Relaxed point defects in SrGaPO (R3m)

Each is one defect in a periodic cell, named by the atoms that it adds and removes. Nearby atoms may have rearranged, and its site needn't be the most stable one. Unless it was free, the lattice is the bulk crystal's, which may come from another functional.

One interstitial Sr atom (Ga12O12P12Sr13, charge +2), loosely relaxed in r2SCAN+rVV10:
49
Lattice="-7.8043 2.2529 -5.963 -1.9511 -7.8852 -5.963 -9.7554 1.1265 5.963" pbc="T T T"
P -9.743 -5.629 -11.866
O -9.679 -3.4 -9.151
Sr -9.74 -5.624 -8.301
Sr -11.492 -2.365 -8.154
P -13.665 -1.135 -5.962
P -15.598 -4.509 -5.885
P -11.694 -4.488 -5.882
P -7.821 -4.519 -5.906
P -3.866 -4.514 -5.898
P -9.85 -1.051 -5.917
P -5.846 -1.093 -5.898
Ga -5.852 -5.873 -5.132
Ga -8.013 -2.138 -5.133
Ga -13.639 -5.582 -5.036
Ga -9.766 -5.639 -5.027
Ga -11.752 -2.25 -5.01
Ga -15.589 -2.244 -5.038
Ga -9.693 1.16 -5.014
Sr -5.841 -3.375 -3.898
O -9.821 -5.671 -3.177
O -13.663 -5.627 -3.191
O -5.847 -5.631 -3.231
O -7.799 -2.252 -3.232
O -15.54 -2.215 -3.199
O -11.696 -2.238 -3.175
O -3.883 -2.243 -3.231
O -13.636 1.123 -3.176
O -9.735 1.135 -3.173
O -5.831 1.202 -3.185
Sr -11.74 -4.495 -2.351
Sr -15.571 -4.446 -2.394
Sr -17.49 -1.128 -2.395
Sr -13.624 -1.11 -2.338
Sr -9.752 -1.115 -2.347
Sr -11.691 2.246 -2.347
Sr -8.009 -4.627 -2.181
Sr -5.843 -0.888 -2.192
P -3.882 -0.122 0.045
P -11.574 0.073 0.028
P -9.751 -3.373 0.078
P -7.778 0 0.082
Ga -13.424 -0.989 0.84
Ga -11.676 -4.518 0.921
Ga -9.698 -1.14 0.927
Ga -15.601 2.283 0.924
Ga -5.87 -1.173 0.951
O -9.751 -1.137 2.771
Sr -11.661 0.023 3.598
Sr -7.808 -0.037 3.611

One interstitial Ga atom (Ga13O12P12Sr12, charge +3), loosely relaxed in r2SCAN+rVV10:
49
Lattice="-7.8043 2.2529 -5.963 -1.9511 -7.8852 -5.963 -9.7554 1.1265 5.963" pbc="T T T"
O -9.667 -3.427 -9.208
Sr -9.728 -5.639 -8.341
P -7.847 -4.554 -6.005
P -15.59 -4.54 -5.978
P -11.707 -4.541 -5.986
P -9.797 -1.121 -5.952
P -3.883 -4.491 -5.825
P -5.812 -1.15 -5.827
Ga -9.789 -5.677 -5.084
Ga -13.648 -5.606 -5.078
Ga -5.894 -5.531 -5.124
Ga -15.759 -2.36 -5.106
Ga -11.726 -2.379 -5.05
Ga -7.715 -2.374 -5.122
Ga -9.657 1.162 -5.029
O -5.942 -5.766 -3.309
O -7.944 -2.299 -3.307
O -15.559 -2.246 -3.296
O -9.78 -5.671 -3.246
O -13.619 -5.545 -3.233
O -11.746 -2.262 -3.226
O -13.665 1.062 -3.226
O -9.731 1.117 -3.202
O -5.83 1.193 -3.246
O -3.91 -2.281 -2.88
Sr -3.913 -4.776 -2.563
Sr -6.073 -1.036 -2.565
Sr -7.839 -4.55 -2.432
Sr -15.58 -4.49 -2.42
Sr -11.668 -4.489 -2.372
Sr -17.513 -1.144 -2.419
Sr -9.819 -1.14 -2.38
Sr -11.729 2.171 -2.38
Sr -13.665 -1.154 -2.325
Ga -3.903 -2.276 -0.861
P -9.757 -3.378 -0.014
P -5.815 -3.381 -0.037
P -3.9 -0.073 0.01
P -7.815 -0.018 -0.024
P -17.546 3.366 -0.013
P -11.726 -0.033 0.167
Ga -11.65 -4.545 0.874
Ga -9.709 -1.162 0.886
Ga -5.952 -1.116 0.912
Ga -15.596 2.29 0.874
Ga -13.649 -1.145 1.06
O -9.64 -1.171 2.732
Sr -11.494 0.1 3.408
Sr -7.75 -0.01 3.592

One interstitial Ga atom (Ga13O12P12Sr12, charge +1), loosely relaxed in r2SCAN+rVV10:
49
Lattice="-7.8043 2.2529 -5.963 -1.9511 -7.8852 -5.963 -9.7554 1.1265 5.963" pbc="T T T"
O -9.78 -3.389 -9.163
Sr -5.868 -5.653 -8.364
Sr -9.774 -5.646 -8.353
Sr -7.825 -2.262 -8.365
P -9.893 -1.077 -6.004
P -15.625 -4.535 -5.915
P -11.706 -4.489 -5.925
P -7.818 -4.517 -5.929
P -3.928 -4.516 -5.912
P -13.721 -1.166 -5.942
P -5.872 -1.15 -5.912
P -7.813 2.244 -5.911
Ga -5.894 -5.915 -5.11
Ga -9.778 -5.648 -5.057
Ga -15.654 -2.285 -5.068
Ga -11.777 -2.254 -5.066
Ga -8.07 -2.157 -5.111
Ga -9.747 1.125 -5.067
Ga -13.644 -5.578 -5.05
Ga -5.874 -3.392 -4.415
O -5.892 -5.82 -3.257
O -7.984 -2.201 -3.257
O -3.778 -2.186 -3.25
O -13.642 -5.597 -3.202
O -9.76 -5.639 -3.208
O -15.647 -2.28 -3.215
O -11.75 -2.24 -3.217
O -13.666 1.077 -3.217
O -9.767 1.114 -3.225
O -5.871 1.104 -3.2
Sr -11.692 -4.487 -2.383
Sr -7.82 -4.52 -2.371
Sr -3.928 -4.525 -2.391
Sr -13.711 -1.162 -2.388
Sr -5.883 -1.144 -2.39
Sr -9.838 -1.103 -2.329
Sr -11.724 2.162 -2.331
P -9.785 -3.385 0.049
P -3.924 -0.15 -0.039
P -7.786 -0.012 0.038
P -11.594 0.06 0.033
Ga -11.715 -4.517 0.914
Ga -5.888 -1.191 0.897
Ga -9.695 -1.148 0.915
Ga -13.449 -1.007 0.86
Ga -15.621 2.246 0.914
O -9.713 -1.137 2.762
Sr -11.63 0.04 3.581
Sr -7.777 -0.001 3.581

One interstitial Ga atom (Ga13O12P12Sr12, charge +2, atomic moments summing to 0.6 μB), loosely relaxed in r2SCAN+rVV10:
49
Lattice="-7.8043 2.2529 -5.963 -1.9511 -7.8852 -5.963 -9.7554 1.1265 5.963" pbc="T T T"
O -9.679 -3.427 -9.211
Sr -9.724 -5.637 -8.339
P -19.478 -4.508 -5.972
P -15.602 -4.54 -5.969
P -11.713 -4.547 -5.979
P -7.842 -4.55 -5.983
P -13.666 -1.153 -5.975
P -9.758 -1.135 -5.939
P -3.898 -4.5 -5.847
P -5.825 -1.161 -5.845
Ga -9.776 -5.669 -5.085
Ga -13.66 -5.613 -5.089
Ga -5.894 -5.581 -5.095
Ga -11.727 -2.37 -5.063
Ga -15.708 -2.335 -5.08
Ga -7.762 -2.346 -5.095
Ga -9.651 1.165 -5.051
O -5.941 -5.732 -3.261
O -7.917 -2.313 -3.261
O -9.784 -5.672 -3.242
O -13.628 -5.551 -3.24
O -15.588 -2.264 -3.245
O -11.74 -2.263 -3.23
O -13.662 1.07 -3.229
O -9.722 1.122 -3.215
O -5.838 1.182 -3.249
O -3.892 -2.27 -2.983
Sr -3.91 -4.741 -2.561
Sr -6.043 -1.05 -2.562
Sr -7.843 -4.551 -2.394
Sr -15.593 -4.506 -2.398
Sr -11.676 -4.492 -2.376
Sr -17.532 -1.148 -2.395
Sr -9.807 -1.136 -2.393
Sr -11.72 2.18 -2.392
Sr -13.669 -1.155 -2.344
Ga -3.904 -2.275 -0.868
P -9.759 -3.392 -0.006
P -7.823 -0.021 -0.017
P -3.891 -0.03 0.025
P -11.71 -0.026 0.115
Ga -11.659 -4.526 0.869
Ga -9.719 -1.173 0.875
Ga -5.942 -1.117 0.901
Ga -15.587 2.271 0.869
Ga -13.632 -1.137 1.005
O -9.649 -1.177 2.725
Sr -11.503 0.094 3.404
Sr -7.757 -0.015 3.588

O in place of one P atom (Ga12O13P11Sr12, charge +1), loosely relaxed in r2SCAN+rVV10:
48
Lattice="-7.8043 2.2529 -5.963 -1.9511 -7.8852 -5.963 -9.7554 1.1265 5.963" pbc="T T T"
O -9.747 -5.633 -11.383
O -9.762 -3.464 -9.203
Sr -9.746 -5.629 -8.233
P -3.893 -4.576 -5.961
P -15.713 -4.495 -5.955
P -5.909 -1.086 -5.956
P -9.675 -1.031 -5.974
P -11.732 -4.469 -5.91
P -7.828 -4.519 -5.912
Ga -13.714 -5.625 -5.081
Ga -5.862 -5.635 -5.094
Ga -15.605 -2.255 -5.096
Ga -7.811 -2.26 -5.093
Ga -11.673 -2.165 -5.119
Ga -9.566 1.236 -5.079
Ga -9.797 -5.658 -5.045
O -3.919 -2.264 -3.269
O -11.67 -2.18 -3.263
O -13.575 1.12 -3.262
O -9.812 -5.665 -3.188
O -13.671 -5.629 -3.221
O -5.855 -5.637 -3.237
O -7.807 -2.254 -3.236
O -15.594 -2.247 -3.239
O -9.664 1.178 -3.246
O -5.926 1.16 -3.239
Sr -11.727 -4.421 -2.487
Sr -15.635 -4.503 -2.422
Sr -7.82 -4.517 -2.434
Sr -3.896 -4.518 -2.447
Sr -17.57 -1.153 -2.424
Sr -13.643 -1.12 -2.424
Sr -9.719 -1.083 -2.419
Sr -5.858 -1.117 -2.444
Sr -11.651 2.26 -2.42
P -9.798 -3.48 0.012
P -5.85 -3.376 -0.011
P -11.698 0.005 0.014
P -7.785 -0.041 0.049
P -3.781 0.022 -0.012
Ga -13.645 -1.122 0.843
Ga -5.76 -1.14 0.845
Ga -11.714 -4.7 0.891
Ga -9.776 -1.179 0.883
Ga -15.773 2.343 0.892
O -9.758 -1.141 2.743
Sr -7.739 -0.061 3.474
Sr -11.743 -0.021 3.482

O in place of one Sr atom (Ga12O13P12Sr11, charge -2), loosely relaxed in r2SCAN+rVV10:
48
Lattice="-7.8043 2.2529 -5.963 -1.9511 -7.8852 -5.963 -9.7554 1.1265 5.963" pbc="T T T"
O -9.796 -3.395 -9.271
Sr -5.926 -5.713 -8.338
Sr -7.769 -2.366 -8.278
P -3.94 -4.591 -5.976
P -7.823 2.158 -6.019
P -15.604 -4.586 -5.932
P -7.789 -4.567 -5.89
P -13.643 -1.19 -5.856
P -9.761 -1.22 -5.872
P -5.865 -1.189 -5.948
P -11.749 -4.578 -5.839
Ga -9.752 -5.709 -5.168
Ga -5.857 -5.717 -5.067
Ga -15.591 -2.347 -5.069
Ga -11.695 -2.33 -4.996
Ga -7.792 -2.324 -5.043
Ga -9.725 1.064 -5.041
O -1.966 -4.123 -3.441
O -9.733 -5.687 -3.266
O -5.793 1.055 -3.264
O -13.721 -5.792 -3.164
O -5.847 -5.708 -3.207
O -15.574 -2.328 -3.213
O -7.805 -2.308 -3.187
O -4.113 -2.293 -3.174
O -9.825 1.002 -3.233
O -13.561 1.071 -3.151
O -11.674 -2.313 -3.135
Sr -11.727 -4.626 -2.481
Sr -7.8 -4.565 -2.424
Sr -1.988 -1.371 -2.437
Sr -13.635 -1.189 -2.358
Sr -3.959 -4.563 -2.281
Sr -9.707 -1.124 -2.33
Sr -5.959 -1.047 -2.322
Sr -11.572 2.204 -2.332
P -9.73 -3.494 0.013
P -3.9 -0.082 0.04
P -11.718 -0.135 0.131
P -7.797 -0.113 0.112
Ga -11.728 -4.612 0.752
Ga -13.734 -1.244 0.944
Ga -11.746 2.136 0.94
Ga -15.658 2.211 0.898
Ga -9.725 -1.263 0.965
Ga -5.822 -1.187 0.95
O -9.633 -1.191 2.812
Sr -7.728 -0.035 3.566

O in place of one Sr atom (Ga12O13P12Sr11, charge -4), loosely relaxed in r2SCAN+rVV10:
48
Lattice="-7.8043 2.2529 -5.963 -1.9511 -7.8852 -5.963 -9.7554 1.1265 5.963" pbc="T T T"
Sr -5.999 -5.687 -8.305
Sr -7.969 -2.613 -8.197
Sr -11.46 -2.634 -8.14
O -9.743 -4.123 -7.243
P -1.989 -7.863 -5.97
P -15.683 -4.549 -5.976
P -9.728 -1.177 -5.851
P -13.659 -1.099 -5.862
P -7.5 -4.543 -5.785
Ga -9.761 -5.333 -5.714
P -12.03 -4.516 -5.716
Ga -15.622 -2.296 -5.146
Ga -7.709 -2.291 -5.068
Ga -5.659 -5.701 -5.014
Ga -11.753 -2.248 -4.993
Ga -9.738 1.117 -5.045
O -1.928 -4.732 -3.687
O -9.739 -5.548 -3.435
O -15.671 -2.327 -3.287
O -5.769 0.98 -3.302
O -5.657 -5.785 -3.159
O -4.026 -2.455 -3.207
O -7.752 -2.261 -3.208
O -9.899 1.048 -3.241
O -13.645 1.176 -3.186
O -13.831 -5.836 -3.08
O -11.718 -2.21 -3.129
Sr -11.733 -4.587 -2.604
Sr -7.735 -4.588 -2.615
Sr -1.988 -1.411 -2.453
Sr -13.752 -1.121 -2.442
Sr -9.674 -1.099 -2.395
Sr -5.852 -1.137 -2.348
Sr -11.63 2.18 -2.239
P -13.664 -3.421 -0.195
P -9.64 -3.405 -0.21
P -15.595 -0.013 -0.023
P -7.826 0.039 0.017
P -3.895 -0.045 0.016
P -11.743 -0.104 0.118
Ga -11.65 -4.368 0.655
Ga -13.709 -1.292 0.906
Ga -9.706 -1.237 0.896
Ga -5.881 -1.055 0.906
Ga -15.695 2.242 0.86
Ga -11.902 2.155 1.023
O -9.674 -1.283 2.752
Sr -7.835 0.108 3.405

O in place of one Ga atom (Ga11O13P12Sr12, charge +1, atomic moments summing to 1 μB), loosely relaxed in r2SCAN+rVV10:
48
Lattice="-7.8043 2.2529 -5.963 -1.9511 -7.8852 -5.963 -9.7554 1.1265 5.963" pbc="T T T"
P -9.751 -5.628 -11.875
O -9.745 -3.311 -9.198
Sr -9.803 -5.555 -8.371
Sr -7.791 -2.263 -8.308
O -8.949 -5.816 -5.988
P -11.901 -4.38 -5.979
P -7.67 -4.657 -5.945
P -15.656 -4.525 -5.896
P -3.901 -4.485 -5.943
P -5.936 -1.196 -5.885
P -9.784 -1.143 -5.911
Ga -15.606 -2.248 -5.068
Ga -11.778 -2.176 -5.062
Ga -5.721 -5.72 -5.047
Ga -13.7 -5.606 -5.035
Ga -7.912 -2.31 -5.008
Ga -9.712 1.101 -5.033
O -13.655 -5.654 -3.198
O -5.793 -5.67 -3.204
O -15.633 -2.258 -3.219
O -7.853 -2.288 -3.167
O -11.722 -2.21 -3.217
O -3.892 -2.21 -3.202
O -13.646 1.125 -3.183
O -9.745 1.104 -3.18
O -5.908 1.111 -3.166
O -9.731 -5.718 -3.1
Sr -11.621 -4.542 -2.515
Sr -7.835 -4.604 -2.446
Sr -15.604 -4.522 -2.432
Sr -3.903 -4.461 -2.388
Sr -5.875 -1.155 -2.396
Sr -13.687 -1.133 -2.389
Sr -9.786 -1.137 -2.361
Sr -11.707 2.24 -2.37
Sr -1.955 -1.1 -2.318
P -9.754 -3.397 -0.004
P -5.92 -3.29 0.034
P -11.811 0.042 0.014
P -3.83 -0.039 0.033
P -7.549 0.53 0.235
Ga -11.741 -4.503 0.873
Ga -10.184 -1.316 0.947
Ga -13.722 -1.135 0.912
Ga -5.783 -1.043 0.936
Ga -15.673 2.219 0.939
O -9.795 -1.145 2.703
Sr -7.823 0.012 3.587

O in place of one Ga atom (Ga11O13P12Sr12, charge +3), loosely relaxed in r2SCAN+rVV10:
48
Lattice="-7.8043 2.2529 -5.963 -1.9511 -7.8852 -5.963 -9.7554 1.1265 5.963" pbc="T T T"
O -9.795 -3.388 -9.151
Sr -9.713 -5.646 -8.389
Sr -5.875 -5.597 -8.282
Sr -7.842 -2.247 -8.342
P -1.965 -7.853 -5.958
P -15.664 -4.443 -6.003
P -3.918 -4.484 -5.91
P -9.728 -1.067 -5.93
P -5.887 -1.095 -5.95
P -7.822 -4.473 -5.81
P -9.864 -5.047 -5.057
Ga -9.751 1.196 -5.051
Ga -5.824 -5.64 -4.997
Ga -15.67 -2.236 -5.04
Ga -7.786 -2.197 -5.037
Ga -11.731 -1.705 -4.998
O -9.744 -5.557 -3.554
O -13.677 -5.584 -3.3
O -11.77 -2.209 -3.261
O -5.815 1.171 -3.252
O -15.658 -2.259 -3.201
O -7.795 -2.236 -3.193
O -3.88 -2.195 -3.239
O -13.697 1.149 -3.208
O -9.747 1.148 -3.196
O -5.816 -5.632 -3.142
Sr -7.755 -4.466 -2.38
Sr -11.765 -4.439 -2.404
Sr -3.884 -4.415 -2.422
Sr -13.748 -1.097 -2.366
Sr -9.748 -1.125 -2.399
Sr -5.833 -1.079 -2.429
Sr -1.954 -1.09 -2.351
Sr -11.74 2.222 -2.416
P -9.809 -3.402 0.015
P -5.936 -3.318 0.012
P -7.881 -0.177 -0.038
P -11.715 -0.032 -0.014
O -8.246 1.511 0.012
P -3.917 0.039 0.068
Ga -11.741 -4.512 0.916
Ga -9.828 -1.198 0.92
Ga -13.717 -1.117 0.879
Ga -5.842 -1.043 0.909
Ga -12.189 2.014 0.939
Ga -15.661 2.265 0.863
O -9.802 -1.121 2.762
Sr -7.85 0.028 3.505

O in place of one Ga atom (Ga11O13P12Sr12, charge -1), relaxed in r2SCAN+rVV10:
48
Lattice="-7.8043 2.2529 -5.963 -1.9511 -7.8852 -5.963 -9.7554 1.1265 5.963" pbc="T T T"
P -9.792 -5.603 -11.878
O -9.752 -3.316 -9.213
Sr -9.82 -5.574 -8.356
P -11.769 -4.485 -5.996
P -7.872 -4.874 -5.934
P -15.677 -4.535 -5.873
P -9.79 -1.155 -5.933
P -5.93 -1.233 -5.909
O -8.849 -6.118 -5.264
Ga -5.78 -5.692 -5.115
Ga -13.658 -5.54 -5.099
Ga -7.941 -2.414 -5.071
Ga -11.775 -2.303 -5.123
Ga -15.648 -2.238 -5.083
Ga -9.744 1.116 -5.067
O -5.822 -5.656 -3.269
O -11.741 -2.19 -3.261
O -13.702 -5.64 -3.236
O -7.872 -2.296 -3.224
O -15.654 -2.247 -3.212
O -3.913 -2.25 -3.224
O -13.648 1.134 -3.228
O -9.787 1.115 -3.21
O -5.937 1.092 -3.213
O -9.762 -5.608 -2.66
Sr -15.65 -4.529 -2.471
Sr -11.688 -4.504 -2.517
Sr -7.817 -4.566 -2.372
Sr -3.928 -4.511 -2.384
Sr -5.901 -1.162 -2.43
Sr -13.687 -1.117 -2.42
Sr -9.804 -1.135 -2.411
Sr -1.974 -1.086 -2.382
Sr -17.575 -1.033 -2.45
Sr -11.718 2.276 -2.369
P -13.653 -3.362 -0.011
P -5.9 -3.346 0.036
P -3.87 -0.05 0.006
P -11.737 0.06 0.034
P -7.58 0.303 0.045
P -9.707 -3.221 0.065
Ga -11.684 -4.437 0.849
Ga -13.666 -1.13 0.88
Ga -5.831 -1.132 0.881
Ga -9.72 -0.899 0.924
Ga -15.706 2.222 0.892
O -9.759 -1.018 2.764
Sr -7.775 0.072 3.62

O in place of one Ga atom (Ga11O13P12Sr12, charge -3), loosely relaxed in r2SCAN+rVV10:
48
Lattice="-7.8043 2.2529 -5.963 -1.9511 -7.8852 -5.963 -9.7554 1.1265 5.963" pbc="T T T"
O -9.735 -3.423 -9.175
Sr -9.771 -5.603 -8.036
P -11.814 -4.505 -5.981
P -7.688 -4.365 -6.016
P -9.767 -1.106 -5.95
P -15.646 -4.495 -5.93
Ga -5.877 -5.566 -5.159
Ga -15.588 -2.232 -5.175
Ga -13.691 -5.567 -5.096
Ga -11.715 -2.329 -5.138
Ga -7.761 -2.206 -5.136
Ga -9.77 1.152 -5.047
O -5.825 -5.633 -3.298
O -15.56 -2.193 -3.296
O -11.711 -2.175 -3.271
O -7.803 -2.129 -3.256
O -13.605 1.084 -3.292
O -13.739 -5.642 -3.226
O -3.913 -2.248 -3.227
O -9.756 1.174 -3.182
O -5.918 1.213 -3.213
Sr -7.853 -4.479 -2.615
Sr -11.743 -4.472 -2.462
O -9.801 -5.493 -2.366
Sr -3.907 -4.529 -2.427
Sr -15.638 -4.435 -2.44
Sr -17.528 -1.104 -2.439
Sr -13.642 -1.093 -2.393
Sr -9.768 -1.092 -2.398
Sr -5.849 -1.061 -2.427
Sr -11.732 2.305 -2.406
P -5.814 -3.423 -0.065
P -13.616 -3.366 0.026
P -9.778 -3.371 0.04
P -11.719 0.015 0.038
P -3.912 0.012 -0.004
P -0.072 -0.011 0.016
P -15.582 0.088 0.032
P -7.782 -0.098 0.08
Ga -5.829 -1.245 0.81
Ga -11.693 -4.546 0.88
Ga -9.759 -1.181 0.886
Ga -13.658 -1.101 0.869
Ga -15.655 2.335 0.872
O -7.518 1.018 1.185
O -9.785 -1.092 2.751
Sr -7.774 0.144 3.441
Sr -11.71 0.023 3.564

O in place of one Ga atom (Ga11O13P12Sr12, charge -5), loosely relaxed in r2SCAN+rVV10:
48
Lattice="-7.8043 2.2529 -5.963 -1.9511 -7.8852 -5.963 -9.7554 1.1265 5.963" pbc="T T T"
O -9.786 -3.432 -9.163
Sr -9.778 -5.658 -8.049
P -7.67 -4.414 -6.175
P -11.86 -4.479 -6.098
P -9.774 -1.151 -6.017
P -15.599 -4.511 -5.91
P -7.911 2.195 -5.931
Ga -7.759 -2.264 -5.251
Ga -13.685 -5.64 -5.161
Ga -5.85 -5.567 -5.249
Ga -11.745 -2.31 -5.203
Ga -15.551 -2.184 -5.213
Ga -9.765 1.069 -5.06
O -9.715 -5.763 -3.699
O -5.851 -5.651 -3.377
O -7.836 -2.245 -3.384
O -13.671 -5.678 -3.275
O -3.927 -2.258 -3.256
O -15.499 -2.188 -3.317
O -11.689 -2.242 -3.327
O -13.666 1.175 -3.285
O -9.785 1.059 -3.188
O -5.894 1.17 -3.223
Sr -11.518 -4.64 -2.828
Sr -7.98 -4.612 -2.804
Sr -3.957 -4.534 -2.456
Sr -15.577 -4.449 -2.522
Sr -17.513 -1.113 -2.529
Sr -13.594 -1.071 -2.459
Sr -5.928 -1.132 -2.457
Sr -11.715 2.288 -2.44
Sr -9.737 -1.215 -2.311
O -9.778 -5.123 -1.202
P -9.791 -3.738 -0.226
P -7.861 -0.162 -0.144
P -13.594 -3.376 -0.016
P -5.79 -3.306 -0.038
P -11.675 -0.035 0.048
P -3.899 -0.004 -0.014
P -15.567 0.077 0.003
Ga -13.642 -1.109 0.831
Ga -5.958 -1.046 0.796
Ga -11.703 -4.557 0.872
Ga -15.647 2.326 0.859
Ga -9.669 -1.397 0.953
O -9.692 -1.03 2.87
Sr -11.695 -0.007 3.53
Sr -7.778 0.256 3.518

O in place of one Ga atom (Ga11O13P12Sr12, charge +2, atomic moments summing to 0.4 μB), loosely relaxed in r2SCAN+rVV10:
48
Lattice="-7.8043 2.2529 -5.963 -1.9511 -7.8852 -5.963 -9.7554 1.1265 5.963" pbc="T T T"
O -9.715 -3.373 -9.191
Sr -5.863 -5.683 -8.377
Sr -9.746 -5.601 -8.374
P -7.619 -4.496 -5.952
P -13.65 -1.214 -5.969
O -8.907 -5.645 -5.944
P -15.647 -4.571 -5.948
P -3.88 -4.543 -5.94
P -9.765 -1.157 -5.892
P -5.882 -1.187 -5.919
P -7.792 2.233 -5.926
P -11.712 -4.551 -5.825
Ga -13.71 -5.666 -5.066
Ga -15.579 -2.318 -5.09
Ga -11.712 -2.256 -5.056
P -10.222 -6.02 -5.035
Ga -5.761 -5.712 -5.045
Ga -7.848 -2.248 -5.018
Ga -9.749 1.106 -5.043
O -9.815 -5.628 -3.538
O -13.728 1.109 -3.254
O -13.663 -5.688 -3.215
O -5.816 -5.686 -3.187
O -15.612 -2.308 -3.242
O -11.732 -2.278 -3.201
O -7.811 -2.271 -3.16
O -3.87 -2.289 -3.23
O -9.722 1.098 -3.182
O -5.888 1.069 -3.19
Sr -11.77 -4.504 -2.373
Sr -7.777 -4.545 -2.45
Sr -3.871 -4.53 -2.382
Sr -17.52 -1.167 -2.373
Sr -13.694 -1.159 -2.414
Sr -9.794 -1.167 -2.414
Sr -5.806 -1.187 -2.391
Sr -11.719 2.194 -2.413
Sr -1.961 -1.149 -2.334
P -9.718 -3.44 -0.017
P -11.749 -0.019 0.001
P -3.903 -0.046 0.056
Ga -11.705 -4.539 0.885
Ga -10.087 -1.343 0.928
Ga -13.687 -1.191 0.884
Ga -5.838 -1.24 0.86
Ga -15.646 2.195 0.916
O -9.763 -1.157 2.704
Sr -7.833 -0.045 3.579

O in place of one Ga atom (Ga11O13P12Sr12, charge -2, atomic moments summing to 0.6 μB), loosely relaxed in r2SCAN+rVV10:
48
Lattice="-7.8043 2.2529 -5.963 -1.9511 -7.8852 -5.963 -9.7554 1.1265 5.963" pbc="T T T"
O -9.77 -3.435 -9.152
Sr -9.795 -5.655 -8.089
P -7.566 -4.376 -6.062
P -11.866 -4.521 -5.964
O -8.936 -5.181 -5.882
P -15.649 -4.53 -5.894
P -3.869 -4.512 -5.925
P -9.77 -1.15 -5.922
P -13.646 -1.12 -5.937
P -5.843 -1.106 -5.924
P -7.872 2.219 -5.911
Ga -13.701 -5.64 -5.053
Ga -5.795 -5.627 -5.08
Ga -11.743 -2.322 -5.087
Ga -15.599 -2.247 -5.12
Ga -7.776 -2.215 -5.074
Ga -9.791 1.107 -5.022
O -15.572 -2.232 -3.256
O -13.702 -5.691 -3.192
O -5.821 -5.665 -3.224
O -3.939 -2.276 -3.198
O -11.728 -2.249 -3.226
O -7.818 -2.215 -3.217
O -13.661 1.105 -3.22
O -9.791 1.106 -3.169
O -5.911 1.137 -3.186
O -9.735 -5.626 -2.755
Sr -11.675 -4.554 -2.468
Sr -15.62 -4.492 -2.456
Sr -7.826 -4.523 -2.458
Sr -17.553 -1.141 -2.454
Sr -3.907 -4.537 -2.363
Sr -9.777 -1.161 -2.373
Sr -13.65 -1.125 -2.39
Sr -5.882 -1.119 -2.366
Sr -1.987 -1.148 -2.352
Sr -11.744 2.253 -2.367
P -7.892 -0.136 -0.002
P -11.745 -0.017 0.048
P -3.93 0.001 0.04
P -9.786 -3.393 0.062
Ga -11.715 -4.56 0.91
Ga -9.792 -1.151 0.915
Ga -13.667 -1.134 0.904
Ga -5.924 -1.127 0.883
Ga -15.672 2.267 0.913
O -9.827 -1.133 2.774
Sr -7.828 0.046 3.509

P in place of one Sr atom (Ga12O12P13Sr11, charge +1), loosely relaxed in r2SCAN+rVV10:
48
Lattice="-7.8043 2.2529 -5.963 -1.9511 -7.8852 -5.963 -9.7554 1.1265 5.963" pbc="T T T"
O -9.761 -4.104 -9.271
P -9.76 -5.631 -8.61
Sr -5.996 -5.61 -8.346
Sr -7.86 -2.385 -8.348
P -15.678 -4.502 -5.863
P -11.758 -4.451 -5.858
P -7.788 -4.491 -5.878
P -13.657 -1.123 -5.914
P -9.738 -1.1 -5.857
P -3.883 -4.529 -5.84
P -5.865 -1.091 -5.84
Ga -9.779 -5.641 -5.177
Ga -9.617 1.21 -5.234
Ga -13.707 -5.591 -5.032
Ga -5.867 -5.613 -5.023
Ga -7.794 -2.266 -5.022
Ga -15.593 -2.243 -5.04
Ga -11.718 -2.2 -5.017
O -9.758 -5.631 -3.285
O -9.132 1.487 -3.32
O -6.485 1.494 -3.308
O -5.84 -5.653 -3.154
O -13.784 -5.583 -3.171
O -15.605 -2.249 -3.168
O -7.815 -2.228 -3.153
O -11.641 -2.125 -3.155
O -13.516 1.123 -3.156
O -3.963 -2.287 -3.147
Sr -11.716 -4.466 -2.545
Sr -3.877 -4.586 -2.379
Sr -7.833 -4.521 -2.396
Sr -5.91 -1.061 -2.379
Sr -9.674 -0.99 -2.377
Sr -11.55 2.258 -2.378
Sr -13.644 -1.116 -2.315
P -9.79 -3.439 0.103
P -7.785 -0.068 0.103
P -11.691 0.012 0.111
P -3.872 0.006 0.104
Ga -11.712 -4.673 0.738
Ga -15.755 2.339 0.738
Ga -9.747 -1.188 0.93
Ga -5.815 -1.158 0.945
Ga -13.665 -1.127 0.952
O -9.778 -1.258 2.791
Sr -7.777 -0.025 3.415
Sr -11.71 0 3.475
P -9.76 1.126 5.635

P in place of one Sr atom (Ga12O12P13Sr11, charge -1), loosely relaxed in r2SCAN+rVV10:
48
Lattice="-7.8043 2.2529 -5.963 -1.9511 -7.8852 -5.963 -9.7554 1.1265 5.963" pbc="T T T"
O -9.854 -4.024 -9.313
P -9.686 -5.663 -8.894
Sr -7.9 -2.351 -8.363
Sr -5.874 -5.59 -8.239
P -15.751 -4.451 -5.939
P -7.825 -4.486 -5.878
P -3.909 -4.502 -5.88
P -11.753 -4.427 -5.884
P -9.77 -1.077 -5.878
P -5.952 -1.087 -5.926
P -13.684 -1.114 -5.848
Ga -9.652 1.25 -5.273
Ga -9.794 -5.653 -5.192
Ga -13.781 -5.478 -5.071
Ga -15.644 -2.259 -5.052
Ga -5.883 -5.581 -5.021
Ga -7.81 -2.251 -5.038
Ga -11.717 -2.183 -5.023
Ga -6.014 1.194 -4.75
O -9.751 -5.653 -3.294
O -5.002 0.583 -3.304
O -9.233 1.528 -3.345
O -5.847 -5.61 -3.152
O -13.661 -5.453 -3.227
O -3.953 -2.427 -3.187
O -15.659 -2.207 -3.187
O -7.869 -2.224 -3.167
O -11.636 -2.084 -3.156
O -13.593 1.146 -3.107
Sr -11.653 -4.428 -2.536
Sr -3.827 -4.652 -2.387
Sr -7.852 -4.513 -2.401
Sr -9.667 -0.92 -2.398
Sr -11.597 2.289 -2.386
Sr -5.855 -1.224 -2.251
Sr -13.683 -1.115 -2.324
P -9.832 -3.392 0.095
P -7.847 -0.07 0.117
P -11.769 0.072 0.098
P -3.926 0.014 0.178
Ga -11.765 -4.679 0.683
Ga -13.784 -1.097 0.927
Ga -9.839 -1.137 0.941
Ga -5.878 -1.132 0.996
O -9.898 -1.198 2.801
Sr -11.867 0.135 3.398
Sr -7.862 -0.023 3.556
P -9.803 1.127 5.599
